Relaxed point defects in Ti3Se (Cmcm)

Each is one defect in a periodic cell, named by the atoms that it adds and removes. Nearby atoms may have rearranged, and its site needn't be the most stable one. Unless it was free, the lattice is the bulk crystal's, which may come from another functional.

One interstitial Se atom (Se17Ti48), relaxed in r2SCAN with the lattice free:
65
Lattice="-6.8738 0.0374 -8.0206 6.8738 9.656 -0.0452 13.7477 19.3868 -16.1315" pbc="T T T"
Ti 12.012 24.692 -22.221
Se 13.752 26.784 -22.214
Ti 10.325 22.892 -20.513
Ti 15.468 27.729 -20.513
Ti 8.595 20.686 -19.839
Ti 13.738 25.523 -19.839
Se 5.197 16.855 -18.175
Ti 6.894 18.868 -18.153
Ti 10.295 18.868 -18.153
Se 15.468 26.449 -18.171
Se 10.311 21.631 -18.138
Ti 12.052 23.723 -18.132
Ti 6.872 15.847 -16.471
Ti 8.595 20.609 -16.463
Ti 12.057 20.648 -16.478
Ti 17.191 25.503 -16.516
Ti 8.595 18.01 -15.794
Ti 12.006 18.073 -15.809
Ti 13.746 22.875 -15.816
Ti 3.501 13.043 -15.668
Ti 5.178 14.998 -14.155
Se 15.468 21.929 -14.161
Se 5.197 12.211 -14.066
Ti 8.595 15.025 -14.065
Se 6.868 17.078 -14.131
Se 10.321 17.078 -14.131
Ti 10.325 19.828 -14.106
Ti 13.768 19.854 -14.133
Ti 8.595 18.038 -12.502
Ti 12.055 18.039 -12.48
Ti 3.479 13.18 -12.424
Ti 6.865 13.198 -12.448
Ti 6.837 15.848 -11.797
Ti 10.352 15.848 -11.797
Ti 1.721 10.99 -11.719
Ti 5.182 10.988 -11.741
Ti 8.595 14.029 -10.475
Se 8.595 16.889 -10.207
Se -1.755 7.161 -10.109
Ti -0.01 9.2 -10.115
Ti 3.451 9.2 -10.115
Se 6.878 11.937 -10.072
Se 3.447 11.95 -10.09
Ti 5.138 14.03 -10.066
Ti 10.375 15.985 -8.553
Ti -0.06 6.329 -8.508
Ti 1.721 11.018 -8.427
Ti 5.132 10.955 -8.412
Se 8.595 14.495 -8.1
Ti 1.721 8.419 -7.758
Ti -3.43 3.525 -7.705
Ti 5.183 8.38 -7.743
Ti 6.814 13.006 -7.647
Se 3.437 7.397 -6.083
Ti 3.422 10.16 -6.068
Se -1.755 2.517 -6.001
Ti 6.864 10.134 -6.041
Se 8.595 12.101 -5.993
Ti 1.721 5.305 -5.681
Ti -0.037 3.487 -4.358
Ti 5.134 8.346 -4.414
Ti -1.74 1.295 -3.675
Ti 3.451 6.136 -3.708
Ti 1.721 4.31 -2.09
Se -0.006 2.257 -2.024
